Relaxed structures: CH on HfSe2

In the stack, the two sheets are strained by up to about 3% to share a cell.

The stack (C18H18Hf4Se8), relaxed in r2SCAN+rVV10:
48
Lattice="7.5409 0 0 -3.7705 6.5306 0 0 0 22.5648" pbc="T T F"
Se 0 2.177 7.007
Se 3.77 2.177 7.007
Se -1.885 5.442 7.007
Se 1.885 5.442 7.006
Hf 0 0 8.556
Hf 3.77 0 8.557
Hf -1.885 3.265 8.556
Hf 1.885 3.265 8.557
Se 1.885 1.088 10.109
Se 5.656 1.088 10.108
Se 0 4.354 10.109
Se 3.77 4.355 10.108
H 0.309 1.621 12.89
H 2.825 1.622 12.892
H 5.337 1.622 12.894
H -0.948 3.797 12.892
H 1.567 3.798 12.89
H 4.081 3.797 12.894
H -2.204 5.974 12.89
H 0.31 5.976 12.89
H 2.824 5.975 12.89
C 0.31 1.621 13.997
C 2.824 1.622 13.998
C 5.337 1.622 14
C -0.947 3.798 13.998
C 1.567 3.798 13.997
C 4.081 3.798 14
C -2.204 5.975 13.997
C 0.31 5.975 13.997
C 2.824 5.975 13.997
C 0.31 0.17 14.46
C 2.824 0.17 14.46
C 5.337 0.17 14.461
C -0.947 2.347 14.461
C 1.567 2.347 14.46
C 4.081 2.347 14.462
C -2.204 4.524 14.461
C 0.31 4.524 14.46
C 2.824 4.524 14.461
H 0.31 0.17 15.567
H 2.824 0.17 15.567
H 5.337 0.169 15.567
H -0.946 2.347 15.567
H 1.567 2.347 15.567
H 4.08 2.347 15.568
H -2.203 4.524 15.567
H 0.31 4.524 15.566
H 2.823 4.524 15.567
